Relaxed point defects in SrO (Fm-3m)

Each is one defect in a periodic cell, named by the atoms that it adds and removes. Nearby atoms may have rearranged, and its site needn't be the most stable one. Unless it was free, the lattice is the bulk crystal's, which may come from another functional.

One interstitial H atom (HO27Sr27, charge +1), loosely relaxed in r2SCAN:
55
Lattice="-7.739 0 7.739 0 7.739 7.739 -7.739 7.739 0" pbc="T T T"
O -2.563 2.577 2.576
Sr -0.063 2.57 2.572
O -5.157 5.13 2.578
Sr -5.202 7.562 2.617
Sr -10.317 7.731 2.585
O -7.734 7.739 2.585
O -5.156 2.576 5.129
O -5.167 7.735 5.149
Sr -10.306 10.319 5.149
O -7.719 10.316 5.144
Sr -7.741 2.578 5.165
Sr -10.321 5.176 5.175
O -7.736 5.153 5.151
Sr -5.162 5.16 5.161
O -2.587 5.154 5.154
Sr -0.002 5.158 5.155
Sr -7.755 7.737 5.173
Sr -2.579 7.738 5.168
O -10.332 7.752 5.169
Sr -5.146 10.306 5.222
Sr -5.204 2.619 7.559
O -7.735 2.585 7.74
Sr -7.753 5.173 7.734
O -5.166 5.151 7.738
Sr -2.578 5.166 7.738
Sr -5.162 7.734 7.732
Sr -0.006 7.735 7.736
Sr -7.738 10.316 7.731
O -5.164 10.319 7.723
O -7.733 12.891 7.74
O -10.331 5.168 7.752
O -7.746 7.75 7.75
O -2.589 7.75 7.75
O -12.91 7.789 7.787
Sr -10.344 7.765 7.766
O -10.373 10.331 7.785
H -12.337 9.757 9.752
O -7.721 5.143 10.314
Sr -10.308 5.151 10.319
Sr -5.148 5.223 10.308
Sr -7.736 7.729 10.316
O -5.163 7.724 10.317
O -10.372 7.786 10.332
O -12.889 10.307 10.309
O -7.709 10.318 10.319
Sr -5.148 10.31 10.31
O -10.318 12.887 10.326
Sr -7.742 12.903 10.314
Sr -10.14 10.354 10.354
O -7.734 7.742 12.891
O -10.316 10.326 12.886
O -12.899 12.878 12.881
Sr -12.898 15.465 12.89
Sr -10.319 10.323 15.469
Sr -12.897 12.893 15.468

One interstitial H atom (HO27Sr27, charge -1), relaxed in r2SCAN:
55
Lattice="-7.739 0 7.739 0 7.739 7.739 -7.739 7.739 0" pbc="T T T"
Sr -2.573 2.571 0.003
Sr -5.165 5.163 0.003
Sr -2.572 0.002 2.572
Sr -5.157 2.578 2.582
O -2.591 2.588 2.592
Sr -0.003 2.572 2.575
O -5.147 5.144 2.591
Sr -7.735 5.164 2.573
Sr -2.58 5.155 2.581
O -7.738 7.738 2.584
Sr -5.165 7.733 2.575
O -5.148 2.587 5.149
O -2.59 5.144 5.149
Sr -5.166 0 5.167
Sr -7.736 2.571 5.167
Sr -2.581 2.578 5.158
O -7.738 5.159 5.161
Sr -5.157 5.155 5.159
Sr -0.003 5.163 5.166
O -10.316 7.735 5.162
Sr -7.737 7.737 5.155
O -5.161 7.734 5.162
Sr -2.573 7.733 5.167
O -7.739 10.315 5.162
O -7.739 2.584 7.74
Sr -5.166 2.571 7.738
O -10.317 5.159 7.74
Sr -7.739 5.153 7.739
O -5.16 5.159 7.739
Sr -2.572 5.164 7.737
O -12.894 7.737 7.74
Sr -10.322 7.737 7.74
O -7.739 7.738 7.739
Sr -5.154 7.738 7.739
O -2.584 7.738 7.739
O -10.317 10.316 7.74
Sr -7.738 10.32 7.739
O -5.161 10.316 7.74
O -7.738 12.893 7.74
Sr -7.739 15.475 7.739
O -13.028 10.182 10.191
O -10.186 13.025 10.189
O -7.739 5.16 10.317
O -10.316 7.735 10.317
Sr -7.74 7.737 10.323
O -5.161 7.736 10.317
Sr -10.348 10.344 10.349
O -7.738 10.316 10.318
Sr -12.871 12.871 10.347
H -11.609 11.608 11.609
O -7.739 7.737 12.895
Sr -12.869 10.343 12.87
Sr -10.347 12.869 12.87
O -10.188 10.183 13.028
O -13.028 13.025 13.03

One interstitial H atom (HO27Sr27, atomic moments summing to 0.4 μB), loosely relaxed in r2SCAN:
55
Lattice="-7.739 0 7.739 0 7.739 7.739 -7.739 7.739 0" pbc="T T T"
O -2.574 2.567 2.574
Sr -0.057 2.577 2.574
O -5.153 5.13 2.571
Sr -5.174 7.616 2.588
O -7.734 7.739 2.579
O -5.152 2.573 5.139
O -7.732 10.318 5.149
Sr -10.319 5.174 5.173
O -7.735 5.16 5.153
Sr -5.156 5.157 5.158
O -2.584 5.154 5.154
O -10.329 7.748 5.159
Sr -7.756 7.739 5.174
O -5.162 7.739 5.15
Sr -10.304 10.318 5.159
Sr -5.157 10.316 5.214
Sr -5.171 2.593 7.628
O -7.737 2.581 7.733
O -10.325 5.155 7.743
Sr -7.754 5.173 7.739
O -5.161 5.153 7.733
Sr -2.572 5.156 7.728
O -12.953 7.682 7.692
O -7.737 7.746 7.745
Sr -5.151 7.739 7.737
O -2.583 7.74 7.741
Sr -7.739 10.317 7.721
O -5.156 10.308 7.732
Sr -2.582 10.311 7.738
O -10.272 10.37 7.694
O -7.736 12.892 7.742
Sr -10.372 7.791 7.795
H -12.397 9.807 9.824
Sr -10.306 5.155 10.317
O -7.731 5.152 10.31
Sr -5.157 5.217 10.314
Sr -7.739 7.725 10.318
O -5.155 7.733 10.313
Sr -2.58 7.737 10.31
Sr -10.201 10.335 10.326
O -7.714 10.313 10.309
Sr -5.146 10.306 10.307
O -10.317 12.891 10.318
Sr -7.74 12.898 10.317
O -10.266 7.679 10.371
O -13.017 10.44 10.427
Sr -10.314 7.732 12.889
O -7.737 7.747 12.894
O -10.317 10.321 12.891
Sr -7.738 10.314 12.896
Sr -15.473 12.893 12.893
O -12.891 12.891 12.887
Sr -12.9 15.464 12.897
Sr -12.899 12.895 15.461
Sr -15.472 15.469 15.468
